Relaxed point defects in Mg4CdTe5 (P3m1)

Each is one defect in a periodic cell, named by the atoms that it adds and removes. Nearby atoms may have rearranged, and its site needn't be the most stable one. Unless it was free, the lattice is the bulk crystal's, which may come from another functional.

One interstitial H atom (Cd8HMg32Te40, charge -1), relaxed in r2SCAN+rVV10:
81
Lattice="9.1393 0 0 4.5697 7.9149 0 0 0 37.2344" pbc="T T T"
Mg 4.597 0.011 0.026
Mg 9.141 0.013 0.019
Mg 6.867 3.971 0.011
Mg 2.302 3.974 0.054
Te 4.599 2.65 0.929
Te 9.146 2.652 0.918
Te 6.87 6.617 0.897
Te 11.445 6.615 0.96
Mg 4.594 2.625 3.75
Mg 9.102 2.634 3.737
Mg 6.846 6.618 3.708
Mg 11.423 6.594 3.798
Te 0.005 0.008 4.647
Te 2.275 3.915 4.565
Te 6.844 3.999 4.641
Te 9.118 7.907 4.644
Mg 2.309 3.917 7.377
Mg 0.085 0.05 7.493
Mg 4.545 0.013 7.496
Mg 6.875 4.154 7.479
Te 11.471 6.574 8.12
Te 4.637 2.698 8.265
Te 9.127 2.728 8.308
Te 6.875 6.718 8.564
Mg 11.463 6.417 10.899
Mg 4.688 2.728 11.087
Mg 9.02 2.801 11.121
Mg 6.836 7.104 11.694
Te 4.85 0.065 11.806
Te 8.844 0.149 11.869
Te 2.306 3.864 11.978
Te 6.816 4.251 12.071
H 2.298 0.076 13.522
Mg 5.092 7.852 14.549
Mg 8.656 7.854 14.512
Mg 6.865 3.696 14.82
Mg 11.433 4.152 14.811
Te 11.406 6.857 15.445
Te 4.465 2.536 15.604
Te 9.274 2.534 15.63
Te 6.886 6.21 15.981
Cd 11.368 6.585 18.203
Cd 4.464 2.487 18.413
Cd 9.183 2.531 18.427
Cd 6.78 6.359 18.74
Te 11.417 3.996 19.433
Te 9.119 7.798 19.507
Te 13.647 7.831 19.512
Te 6.836 3.673 19.565
Mg 11.439 3.991 22.205
Mg 4.596 0.006 22.26
Mg 6.878 3.899 22.302
Mg 4.582 7.908 22.262
Te 4.555 2.647 23.198
Te 9.198 2.632 23.197
Te 6.88 6.571 23.169
Te 11.441 6.605 23.212
Cd 4.519 2.605 26.003
Cd 9.119 2.6 26.003
Cd 6.819 6.55 25.975
Cd 11.384 6.561 26.015
Te 6.838 3.929 27.028
Te 4.559 7.888 27.035
Te 9.111 7.895 27.038
Te 11.404 3.943 27.062
Mg 0.023 0.012 29.815
Mg 4.584 0.014 29.816
Mg 2.304 3.972 29.835
Mg 6.874 3.968 29.81
Te 4.593 2.652 30.747
Te 9.16 2.652 30.744
Te 6.877 6.607 30.743
Te 11.445 6.617 30.742
Mg 4.55 2.624 33.54
Mg 9.128 2.625 33.538
Mg 6.839 6.583 33.537
Mg 11.408 6.576 33.533
Te 6.836 3.94 34.442
Te 13.687 7.898 34.447
Te 11.406 3.941 34.473
Te 9.124 7.896 34.452

One interstitial H atom (Cd18HMg72Te90, charge +1), relaxed in r2SCAN+rVV10:
181
Lattice="13.709 0 0 6.8545 11.8723 0 0 0 37.2344" pbc="T T T"
Mg 4.605 0.019 0.043
Mg 9.15 0.017 0.033
Mg 2.319 3.979 0.042
Mg 6.875 3.969 0.027
Mg 11.431 3.977 0.045
Mg 4.59 7.916 0.032
Mg 9.159 7.911 0.045
Mg 13.73 7.926 0.016
Te 13.73 2.634 0.868
Te 4.595 2.653 0.93
Te 9.154 2.651 0.928
Te 6.872 6.603 0.928
Te 11.451 6.612 0.932
Te 16.011 6.614 0.928
Te 9.145 10.574 0.867
Te 13.732 10.558 0.928
Te 18.318 10.576 0.865
Mg 4.571 2.636 3.73
Mg 9.135 2.635 3.728
Mg 13.708 2.626 3.683
Mg 6.851 6.59 3.728
Mg 11.425 6.592 3.733
Mg 15.993 6.593 3.73
Mg 13.71 10.548 3.73
Mg 9.131 10.554 3.683
Mg 18.286 10.554 3.68
Te 11.432 3.946 4.603
Te 15.983 3.947 4.604
Te 6.854 3.954 4.625
Te 9.136 7.923 4.602
Te 13.709 7.912 4.625
Te 18.278 7.924 4.605
Te 6.854 11.869 4.593
Te 11.414 11.863 4.603
Te 16.005 11.864 4.603
Mg 0.015 0.011 7.397
Mg 4.579 0.01 7.403
Mg 9.158 0.008 7.405
Mg 2.295 3.966 7.403
Mg 6.868 3.969 7.42
Mg 11.441 3.964 7.403
Mg 4.583 7.931 7.405
Mg 9.154 7.929 7.403
Mg 13.722 7.926 7.42
Te 4.58 2.648 8.306
Te 9.155 2.647 8.308
Te 13.722 2.645 8.309
Te 6.868 6.611 8.306
Te 11.435 6.602 8.307
Te 16.01 6.603 8.307
Te 9.15 10.564 8.308
Te 13.721 10.569 8.307
Te 18.299 10.567 8.311
Mg 4.562 2.631 11.1
Mg 9.135 2.631 11.101
Mg 13.703 2.63 11.103
Mg 6.848 6.59 11.1
Mg 11.418 6.588 11.101
Mg 15.987 6.587 11.101
Mg 9.133 10.547 11.102
Mg 13.702 10.548 11.101
Mg 18.275 10.547 11.104
Te 11.419 3.95 12.012
Te 15.987 3.95 12.012
Te 6.848 3.95 12.006
Te 9.134 7.908 12.01
Te 13.704 7.909 12.008
Te 18.271 7.908 12.008
Te 6.849 11.866 12.016
Te 11.417 11.866 12.012
Te 15.988 11.865 12.009
Mg 0.014 0.014 14.803
Mg 4.584 0.013 14.801
Mg 9.152 0.013 14.799
Mg 2.3 3.97 14.801
Mg 6.868 3.969 14.796
Mg 11.437 3.969 14.8
Mg 4.585 7.926 14.797
Mg 9.154 7.927 14.799
Mg 13.723 7.927 14.798
Te 4.585 2.65 15.699
Te 9.151 2.651 15.697
Te 13.723 2.652 15.698
Te 6.87 6.606 15.696
Te 11.439 6.607 15.695
Te 16.008 6.609 15.695
Te 9.153 10.566 15.696
Te 13.722 10.565 15.696
Te 18.292 10.565 15.692
Cd 4.556 2.625 18.519
Cd 9.121 2.627 18.517
Cd 13.694 2.632 18.519
Cd 6.841 6.577 18.516
Cd 11.411 6.584 18.516
Cd 15.977 6.582 18.515
Cd 9.13 10.538 18.517
Cd 13.694 10.537 18.516
Cd 18.26 10.537 18.513
Te 6.843 3.947 19.532
Te 11.411 3.951 19.524
Te 15.985 3.951 19.528
Te 9.129 7.905 19.524
Te 13.7 7.905 19.529
Te 18.269 7.904 19.519
Te 11.418 11.862 19.527
Te 15.983 11.864 19.52
Te 20.554 11.864 19.519
Mg 0.023 0.021 22.288
Mg 4.599 0.021 22.303
Mg 9.146 0.024 22.295
Mg 2.312 3.983 22.304
Mg 6.873 3.976 22.31
Mg 11.436 3.983 22.3
Mg 4.586 7.92 22.294
Mg 9.162 7.925 22.299
Mg 13.729 7.934 22.308
Te 4.589 2.656 23.207
Te 9.159 2.656 23.203
Te 13.728 2.662 23.192
Te 6.875 6.615 23.199
Te 11.445 6.614 23.212
Te 16.013 6.616 23.215
Te 9.164 10.569 23.194
Te 13.729 10.57 23.215
Te 18.292 10.568 23.176
Cd 4.565 2.632 26.018
Cd 9.119 2.635 26.015
Cd 13.698 2.802 26.005
Cd 6.846 6.572 26.011
Cd 11.426 6.594 26.027
Cd 15.982 6.592 26.031
Cd 9.278 10.457 26.008
Cd 13.701 10.539 26.031
Cd 18.121 10.46 25.983
Te 20.56 11.871 26.712
Te 6.847 3.95 27.047
Te 13.708 7.913 27.047
Te 4.593 0.012 27.07
Te 9.111 0.014 27.064
Te 2.309 3.969 27.07
Te 11.388 3.97 27.067
Te 4.572 7.88 27.063
Te 9.133 7.874 27.067
H 20.523 11.865 28.384
Mg 6.875 3.968 29.834
Mg 13.736 7.931 29.832
Mg 4.625 0.032 29.858
Mg 9.152 0.038 29.852
Mg 2.341 3.99 29.858
Mg 11.417 3.985 29.855
Mg 4.61 7.905 29.85
Mg 9.158 7.892 29.854
Te 16.021 6.624 30.749
Te 18.277 10.552 30.743
Te 4.601 2.657 30.761
Te 9.154 2.66 30.759
Te 13.734 2.722 30.77
Te 6.88 6.595 30.76
Te 11.458 6.616 30.757
Te 9.227 10.53 30.767
Te 13.746 10.563 30.751
Mg 0.047 0.023 31.251
Mg 11.435 6.594 33.549
Mg 16 6.601 33.543
Mg 13.722 10.544 33.546
Mg 18.184 10.49 33.55
Mg 4.583 2.637 33.554
Mg 9.136 2.639 33.551
Mg 13.716 2.78 33.579
Mg 6.861 6.576 33.551
Mg 9.268 10.478 33.576
Te 0.014 0.003 34.267
Te 4.61 0.01 34.478
Te 9.128 0.011 34.468
Te 6.86 3.948 34.462
Te 2.323 3.978 34.477
Te 11.398 3.971 34.48
Te 4.581 7.886 34.467
Te 9.144 7.875 34.479
Te 13.717 7.91 34.451
Mg 0.024 0.015 37.19
